Relaxed structures: amorphous Hf53Ti24Lu15Sc8 oxide

A learned potential made each cell by melting and quenching, and DFT then relaxed it at 0 K.

A cell of the glass, with its volume free (Hf18Lu5O64Sc3Ti8), relaxed in r2SCAN+rVV10:
98
Lattice="10.5817 0 0 0 10.5817 0 0 0 10.5817" pbc="T T T"
O 10.267 8.079 0.234
O 8.586 5.877 0.362
Hf 9.415 1.535 0.538
Ti 4.738 5.637 0.628
O 5.939 7.116 0.591
Hf 5.881 10.501 0.583
Hf 2.55 0.669 0.676
O 0.906 5.861 0.707
O 6.136 4.432 0.923
O 1.95 9.327 0.856
Lu 1.936 4.043 0.987
Ti 7.999 4.441 1.295
O 0.625 0.924 1.408
Ti 10.036 6.662 1.535
O 6.287 1.807 1.637
O 8.9 10.523 1.588
O 4.132 10.567 1.738
Sc 0.172 9.532 1.844
O 3.005 2.367 1.865
O 9.171 3 1.879
O 3.607 5.512 2.012
Ti 6.654 7.724 2.207
O 8.472 7.878 2.231
O 6.4 9.627 2.333
O 9.28 5.332 2.727
O 4.588 7.904 2.689
O 0.535 7.588 2.753
O 6.347 6.063 2.989
O 1.496 3.955 3.156
Ti 6.423 2.208 3.429
Sc 8.166 9.881 3.434
Hf 10.202 3.557 3.516
Hf 4.119 9.666 3.496
Ti 3.154 2.945 3.632
O 7.508 3.688 3.773
O 2.199 9.966 3.829
O 4.615 1.679 3.894
Hf 4.483 6.269 3.881
O 10.166 9.771 4.039
O 7.593 1.083 4.141
O 4.238 4.296 4.449
O 7.216 8.302 4.418
O 10.103 1.878 4.63
Lu 7.97 5.873 4.591
Hf 0.37 7.916 4.727
O 2.376 1.986 4.951
Hf 0.988 0.456 5.098
O 3.901 7.879 5.092
O 9.688 4.356 5.216
O 5.201 10.16 5.165
O 5.924 6.29 5.464
O 1.618 6.531 5.522
O 9.522 6.984 5.572
O 6.186 2.589 5.723
Hf 8.323 2.611 5.797
Hf 5.886 8.423 5.918
Hf 4.436 1.414 6.053
O 1.104 9.103 6.25
Hf 5.521 4.432 6.424
O 7.583 4.593 6.498
O 2.99 0.237 6.85
O 8.134 0.978 6.848
Lu 0.178 5.381 6.818
Hf 2.744 7.594 6.908
O 0.411 0.868 6.989
O 4.04 5.852 7.016
O 3.987 3.174 7.11
O 6.981 8.824 7.531
O 4.474 8.495 7.578
O 9.393 3.277 7.655
O 1.499 3.787 7.675
O 5.313 0.631 7.765
Ti 0.667 9.95 8.081
O 1.805 6.293 8.248
Hf 3.167 4.686 8.333
O 9.633 9.087 8.278
O 5.993 4.108 8.44
O 9.555 5.995 8.425
Hf 7.925 10.458 8.413
Hf 0.422 2.324 8.466
O 2.091 8.831 8.546
Ti 3.819 10.499 8.508
Hf 8.024 4.672 8.567
O 7.069 6.47 8.805
O 1.854 0.677 9.206
Hf 5.701 7.882 9.164
O 9.73 0.783 9.25
Sc 8.795 7.56 9.425
O 3.971 6.587 9.739
O 7.112 1.026 9.894
O 7.217 9.046 10.045
O 4.572 9.395 9.978
O 4.232 1.222 10.06
Lu 5.749 2.78 10.111
O 8.118 3.406 10.246
O 3.711 4.111 10.239
Lu 1.929 7.536 10.277
O 0.511 2.93 10.361

A cell of the glass, with its volume free (Hf18Lu5O64Sc3Ti8), relaxed in r2SCAN+rVV10:
98
Lattice="10.6535 0 0 0 10.6535 0 0 0 10.6535" pbc="T T T"
O 4.732 7.106 0.011
Sc 5.383 0.033 0.236
O 5.212 4.435 0.337
Hf 3.011 8.403 0.311
O 2.567 3.918 0.432
O 7.321 2.964 0.556
O 7.843 6.772 0.628
O 10.044 0.137 0.794
O 2.408 6.574 0.942
O 7.24 0.557 1.018
Lu 9.133 8.8 1.106
O 2.054 9.94 1.122
O 4.352 1.348 1.415
Ti 9.148 5.627 1.362
Hf 6.107 7.742 1.574
O 4.541 9.214 1.599
O 10.243 7.025 1.788
O 0.131 4.456 1.904
O 1.42 1.532 1.97
Lu 4.135 3.471 2.004
O 9.126 2.147 2.223
Ti 7.246 2.027 2.258
O 7.451 8.814 2.475
Hf 1.322 6.08 2.63
Hf 3.069 0.393 2.72
Ti 10.523 0.641 2.805
O 8.373 4.847 2.806
O 5.793 6.302 2.849
O 6.143 3.325 3
O 9.846 9.652 3.098
O 2.794 4.775 3.216
O 1.652 7.763 3.577
O 6.802 0.906 3.699
Hf 9.868 3.592 3.716
O 3.568 2.114 3.81
O 1.356 0.164 4.033
Hf 6.736 5.23 4.172
Lu 8.008 9.947 4.235
O 3.562 9.727 4.266
O 9.772 1.387 4.374
O 0.093 5.42 4.38
O 0.942 2.988 4.949
O 5.066 4.274 4.937
O 8.374 6.842 4.941
O 6.205 8.807 4.934
Lu 5.499 2.141 4.964
Hf 2.773 3.824 4.977
Hf 1.635 9.021 5.034
O 8.328 3.867 5.052
Ti 4.686 9.413 5.69
Ti 9.93 6.323 5.824
Ti 0.474 1.276 5.876
O 6.078 6.245 5.887
O 0.837 7.346 6.202
O 0.21 9.983 6.245
O 5.015 0.409 6.266
O 2.858 5.384 6.273
O 7.061 1.928 6.531
O 3.875 2.908 6.475
Hf 7.216 7.759 6.472
O 8.06 9.856 6.515
O 3.05 8.715 6.593
O 2.117 1.044 6.876
Sc 4.88 4.922 6.929
O 9.926 1.93 6.983
Hf 8.453 3.362 7.074
O 9.54 5.156 7.218
O 9.182 7.71 7.19
O 5.733 9.029 7.468
Hf 6.702 0.344 7.623
Hf 2.294 6.843 7.584
O 6.671 4.324 7.818
Hf 9.705 9.607 8.008
Ti 2.894 2.445 8.061
Sc 2.529 10.096 8.228
O 4.219 6.524 8.291
O 1.415 3.271 8.39
O 6.889 7.024 8.396
O 4.201 3.824 8.761
O 8.348 0.16 8.937
O 8.206 2.793 8.975
Lu 8.83 6.549 9.026
O 0.649 10.466 8.963
O 1.751 5.639 9.097
Ti 5.53 8.048 9.13
O 2.075 8.256 9.118
O 5.811 1.331 9.222
O 2.868 1.139 9.437
Hf 6.19 3.321 9.526
O 4.176 9.502 9.541
O 9.603 8.402 9.639
Hf 3.674 5.378 10.089
Hf 0.807 4.154 10.179
O 10.572 2.364 10.347
O 9.667 5.065 10.282
O 6.547 8.924 10.358
Hf 8.69 1.546 10.484
Hf 1.202 0.834 10.646

A cell of the glass, with its volume free (Hf18Lu5O64Sc3Ti8), relaxed in r2SCAN+rVV10:
98
Lattice="10.5647 0 0 0 10.5647 0 0 0 10.5647" pbc="T T T"
Lu 7.067 3.082 0.343
O 4.056 7.073 0.293
O 4.155 9.758 0.26
O 1.517 8.601 0.363
O 0.303 6.134 0.497
O 9.097 8.446 0.479
O 10.25 0.595 0.642
O 2.158 1.379 0.625
O 6.577 9.365 0.741
O 5.304 1.598 0.755
O 5.382 4.396 0.919
O 2.605 4.585 0.933
O 6.459 6.852 0.893
O 0.359 3.337 1.014
O 8.493 4.806 0.955
Ti 5.203 8.253 1.243
Hf 8.401 6.769 1.428
Sc 8.555 10.22 1.576
Ti 0.576 1.708 1.84
Ti 0.951 8.155 2.102
Ti 4.093 4.55 2.165
Hf 0.854 5.056 2.247
O 7.266 2.516 2.443
Hf 5.661 1.381 2.649
O 10.092 9.215 2.675
O 10.072 6.636 2.775
O 1.989 6.702 2.791
O 2.046 9.407 2.921
O 9.666 1.362 3.037
O 5.05 8.662 3.055
O 7.069 10.52 3.076
O 4.63 3.095 3.2
O 7.808 7.674 3.225
O 4.634 5.868 3.303
O 1.631 1.52 3.418
O 2.396 4.224 3.466
Hf 8.657 3.134 3.819
O 10.343 4.18 3.773
O 7.467 4.747 3.825
O 4.146 0.738 3.864
Hf 3.53 9.402 4.301
Lu 0.389 10.376 4.308
Ti 9.493 7.491 4.396
Hf 3.046 2.494 4.5
Hf 6.833 9.089 4.464
Sc 2.895 5.87 4.618
Hf 6.01 5.45 4.839
O 0.57 8.17 4.946
O 8.861 9.17 5.03
O 3.449 7.64 5.414
O 4.195 4.542 5.588
O 5.106 9.556 5.627
O 9.169 6.335 5.726
O 6.446 7.285 5.685
O 8.873 2.99 5.772
O 7.236 0.075 5.876
O 2.263 9.969 5.86
O 1.573 2.811 5.981
Lu 0.044 4.388 6.098
O 1.526 5.958 6.098
O 6.216 2.527 6.241
O 3.759 1.601 6.299
O 0.052 0.442 6.364
O 6.765 4.875 6.608
Hf 1.729 7.89 6.675
Hf 5.555 0.709 6.782
Hf 8.915 10.173 6.899
Sc 4.931 8.077 7.168
Hf 1.863 1.156 7.262
Hf 7.852 6.378 7.421
Hf 7.686 3.135 7.518
Lu 4.58 3.593 7.555
O 8.495 8.332 7.699
O 9.147 4.716 7.762
O 8.414 1.249 7.915
O 3.198 7.598 8.033
O 5.521 9.757 8.218
O 6.068 6.917 8.359
O 0.57 7.533 8.393
O 3.094 2.368 8.543
O 5.89 1.762 8.594
O 2.306 10.288 8.713
O 9.87 10.01 8.848
O 0.597 1.934 8.865
O 6.526 4.262 9.02
O 1.054 4.628 9.05
O 3.769 4.949 9.1
Ti 9.649 8.218 9.243
O 8.642 6.517 9.441
Ti 9.545 1.228 9.503
O 8.826 3.011 9.596
Lu 2.218 6.518 9.736
Hf 9.743 4.822 9.802
Hf 5.43 5.783 9.917
Hf 5.876 0.184 9.969
Hf 2.087 3.182 9.976
O 7.8 0.849 10.541
Ti 2.412 10.19 10.46

A cell of the glass, with its volume free (Hf19Lu6O68Sc2Ti9), relaxed in r2SCAN+rVV10:
104
Lattice="10.857 0 0 0 10.857 0 0 0 10.857" pbc="T T T"
O 3.769 2.185 0.125
O 0.797 8.681 0.253
O 7.276 10.097 0.431
O 7.252 1.908 0.61
Lu 3.089 8.623 0.598
O 4.687 6.894 0.764
O 7.936 5.196 0.975
O 1.489 2.486 1.113
O 9.626 7.047 1.356
O 2.425 10.757 1.438
O 9.601 0.546 1.498
O 10.715 4.35 1.485
O 4.794 9.688 1.467
O 5.524 3.911 1.565
Ti 10.372 2.411 1.82
Hf 3.552 2.957 1.981
Ti 0.277 7.992 1.977
O 5.09 1.406 2.153
O 2.112 7.628 2.226
Hf 6.682 9.326 2.279
O 3.334 4.876 2.36
Hf 5.43 5.954 2.385
O 6.756 7.422 2.38
O 8.792 3.162 2.457
Hf 9.221 5.301 2.571
Hf 6.813 2.729 2.713
O 10.753 9.444 2.952
Hf 3.735 10.822 2.989
O 7.63 0.843 3.292
O 0.167 6.46 3.359
Ti 9.548 10.762 3.443
O 10.681 1.606 3.527
O 3.139 1.911 3.633
O 7.005 4.8 3.565
Hf 2.316 6.1 3.595
O 8.231 9.32 3.671
O 4.334 6.942 3.785
O 5.487 10.048 3.879
O 5.879 2.348 4.512
O 9.578 4.493 4.494
O 2.642 10.471 4.631
Ti 6.381 0.63 4.715
O 1.276 4.589 4.745
O 8.703 6.883 4.79
Sc 10.839 2.951 4.983
O 3.692 4.981 5.122
O 9.7 10.544 5.248
O 2.053 7.158 5.302
Ti 8.899 8.674 5.391
Hf 7.607 5.272 5.51
Hf 10.727 6.106 5.497
Sc 3.215 1.332 5.663
O 10.571 8.126 5.846
Hf 4.263 6.91 5.895
O 7.467 0.865 6.1
O 6.164 6.458 6.137
Lu 1.614 9.228 6.148
O 1.656 2.576 6.224
O 4.951 0.506 6.298
Ti 2.58 4.402 6.358
O 10.006 2.072 6.616
O 3.726 8.718 6.596
O 7.376 3.707 6.729
O 9.329 5.284 6.826
O 8.181 9.238 6.994
O 1.088 5.374 7.1
O 3.933 3.091 7.221
O 2.536 0.276 7.323
Hf 8.962 0.372 7.268
Lu 6.158 2.072 7.387
O 0.037 10.541 7.515
O 3.489 5.839 7.571
Hf 0.914 1.529 7.874
Ti 9.028 3.663 7.856
Hf 4.372 10.104 7.929
O 1.135 8.229 8.16
O 8.193 2.004 8.502
O 5.396 8.435 8.542
O 10.768 3.296 8.588
O 6.123 0.021 8.685
Hf 1.754 6.4 8.756
Hf 3.858 3.443 9.217
Lu 7.391 9.052 9.166
O 2.066 2.378 9.305
O 8.49 4.645 9.302
Hf 0.012 9.356 9.348
O 9.076 10.625 9.342
O 5.568 2.396 9.403
O 9.366 8.073 9.431
O 5.291 4.856 9.508
Hf 5.06 6.789 9.66
O 3.148 7.53 9.665
O 0.781 0.39 9.84
O 0.097 5.778 9.891
O 3.566 10.574 9.865
O 2.456 4.785 9.98
O 7.058 7.055 10.005
Hf 0.664 3.857 10.393
Hf 8.952 6.359 10.385
Lu 6.906 3.824 10.48
Lu 5.471 0.624 10.824
Ti 2.26 0.906 10.756
Ti 8.719 0.938 10.811
O 9.867 2.415 10.81

A cell of the glass, with its volume free (Hf18Lu5O64Sc3Ti8), relaxed in r2SCAN+rVV10:
98
Lattice="10.4815 0 0 0 10.4815 0 0 0 10.4815" pbc="T T T"
Hf 0.855 10.458 0.196
O 2.392 1.182 0.43
O 4.74 1.77 0.44
Lu 1.822 3.369 0.429
Hf 1.394 6.993 0.524
Hf 5.172 8.439 0.506
Hf 8.24 9.659 0.509
Ti 9.325 4.335 0.73
O 3.386 4.901 0.813
Hf 6.502 2.666 0.859
O 1.428 8.955 1.347
O 9.68 0.556 1.394
O 0.03 3.194 1.576
O 3.376 7.336 1.562
O 6.561 9.685 1.637
O 4.053 9.807 1.602
O 5.88 6.907 1.835
O 8.843 5.599 1.905
O 5.667 4.16 2.048
O 8.089 3.119 2.12
O 8.757 8.391 2.098
Hf 3.952 1.24 2.33
O 2.664 2.811 2.391
O 0.724 6.573 2.394
Hf 4.27 5.626 2.499
O 5.941 1.622 2.664
Ti 2.98 8.792 2.8
Hf 9.651 1.912 2.974
Sc 7.255 4.925 3.042
Ti 9.671 7.073 3.14
Hf 6.8 8.284 3.075
O 2.623 0.078 3.443
O 4.781 8.448 3.689
O 7.809 6.696 3.847
O 2.769 5.181 3.905
O 0.042 0.414 4.128
O 5.451 5.475 4.213
O 8.159 1.258 4.286
O 4.131 2.049 4.347
O 0.231 3.198 4.284
Hf 2.299 3.226 4.303
O 2.098 8.247 4.406
Hf 6.346 2.23 4.58
O 7.757 3.803 4.675
O 9.725 8.316 4.672
O 10.014 5.832 4.877
O 7.275 9.116 4.884
Hf 1.691 10.14 5.239
Hf 9.002 10.18 5.318
Lu 1.693 6.359 5.524
Sc 8.426 7.013 5.747
Lu 5.243 8.883 5.734
O 1.984 1.654 5.755
Hf 9.44 4.045 5.79
O 5.82 0.755 5.932
O 5.425 3.438 6.011
Ti 5.126 5.429 6.018
O 6.37 6.936 6.193
O 2.937 3.785 6.255
O 3.395 9.865 6.396
Hf 4.043 1.841 6.478
O 3.768 6.698 6.455
O 0.171 10.025 6.636
O 9.997 2.449 6.96
O 0.574 4.828 7.105
O 8.388 5.268 7.068
O 8.265 0.302 7.172
O 1.168 7.619 7.252
Hf 1.441 2.946 7.566
O 8.956 7.81 7.605
O 7.518 2.671 7.728
O 6.06 9.175 7.73
Ti 6.569 0.403 7.901
O 5.698 5.201 7.906
O 2.72 1.429 8.107
Lu 3.188 8.231 8.148
Ti 0.073 8.839 8.108
O 5.109 1.538 8.267
Lu 6.893 7.162 8.386
Sc 10.002 6.007 8.525
Ti 7.192 4.192 8.615
Hf 9.092 1.652 8.672
O 2.727 3.857 8.949
O 1.621 9.511 9.046
O 0.448 2.212 9.368
Hf 4.1 5.193 9.42
O 2.499 6.583 9.382
O 4.903 7.137 9.414
O 9.656 10.191 9.413
Ti 3.802 0.929 9.522
O 8.251 5.538 9.52
O 4.24 9.671 9.541
O 7.3 0.712 9.732
O 10.401 7.647 9.775
O 5.833 4.002 9.953
O 8.297 3.09 10.07
O 7.102 8.332 10.115
O 0.361 5.11 10.348

A cell of the glass, with its volume free (Hf18Lu5O64Sc3Ti8), relaxed in r2SCAN+rVV10:
98
Lattice="10.6678 0 0 0 10.6678 0 0 0 10.6678" pbc="T T T"
Lu 0.471 3.514 0.151
O 3.849 2.314 0.381
O 6.748 3.429 0.476
O 10.492 5.605 0.457
O 7.911 5.676 0.461
Hf 6.518 9.491 0.598
Sc 9.104 1.119 0.667
O 4.038 5.885 0.929
O 4.771 0.117 1.086
Ti 8.981 7.216 1.216
O 1.081 1.79 1.304
O 7.235 0.559 1.445
O 9.311 3.096 1.403
O 2.082 4.254 1.361
Hf 5.751 2.024 1.488
O 1.926 9.374 1.567
Lu 1.563 6.359 1.841
O 5.269 8.418 1.819
Ti 2.704 2.64 1.964
Hf 7.903 4.363 2.13
O 7.939 8.638 2.113
O 9.664 0.151 2.436
O 10.533 7.589 2.367
Hf 4.817 6.566 2.548
Hf 3.643 9.689 2.504
O 4.407 2.864 2.787
O 8.74 6.072 2.788
O 2.774 0.805 2.921
O 6.893 2.827 3.051
O 6.268 5.299 3.064
Hf 0.652 1.039 3.228
O 3.139 7.597 3.226
Ti 8.456 9.801 3.471
O 1.658 2.836 3.718
O 0.996 5.495 3.78
O 3.899 5.27 3.879
Hf 10.058 6.852 4.246
Hf 5.367 3.837 4.284
O 7.609 0.618 4.404
O 9.87 2.158 4.374
O 4.446 10.097 4.352
O 9.554 8.966 4.55
O 1.153 0.036 4.818
O 6.84 8.964 4.833
O 9.538 4.949 4.966
Hf 0.518 3.729 5.073
Hf 2.578 6.303 5.067
Ti 5.902 0.027 5.205
O 5.115 1.831 5.25
O 1.007 7.501 5.324
Ti 8.272 2.126 5.367
O 7.179 3.599 5.516
Lu 2.974 0.855 5.689
O 6.684 6.113 5.987
O 4.609 4.311 6.196
O 8.964 7.068 6.217
O 1.779 4.842 6.263
Ti 7.298 7.982 6.301
Lu 0.59 9.305 6.323
O 1.287 2.317 6.496
O 3.755 7.084 6.454
Hf 8.368 5.104 6.587
O 9.426 3.136 6.722
O 2.647 9.745 6.777
O 7.398 1.328 6.909
O 5.353 10.357 6.921
Lu 5.647 2.726 7.274
Hf 5.132 5.939 7.406
O 10.135 0.03 7.606
O 5.979 7.809 7.558
O 7.931 9.33 7.564
O 3.67 1.84 7.781
Sc 2.482 3.583 7.801
Sc 4.101 8.841 7.817
Hf 10.493 1.888 7.965
O 6.836 4.494 8.117
Ti 6.801 0.08 8.291
O 0.302 8.245 8.319
O 9.301 5.402 8.492
O 4.156 4.549 8.736
O 4.165 7.08 9.008
O 5.918 1.635 9.147
O 1.346 2.443 9.115
O 1.662 5.025 9.127
Hf 9.257 9.278 9.143
Hf 0.231 6.43 9.314
O 5.473 9.846 9.411
O 2.87 9.968 9.415
O 9.309 2.673 9.532
Hf 4.06 0.926 9.616
O 7.979 0.131 9.739
Hf 7.99 4.233 9.719
Ti 3.342 5.808 9.896
O 7.808 8.249 10.314
O 10.47 10.552 10.27
O 1.948 7.187 10.414
Hf 1.351 9.213 10.427
O 10.185 8.001 10.553
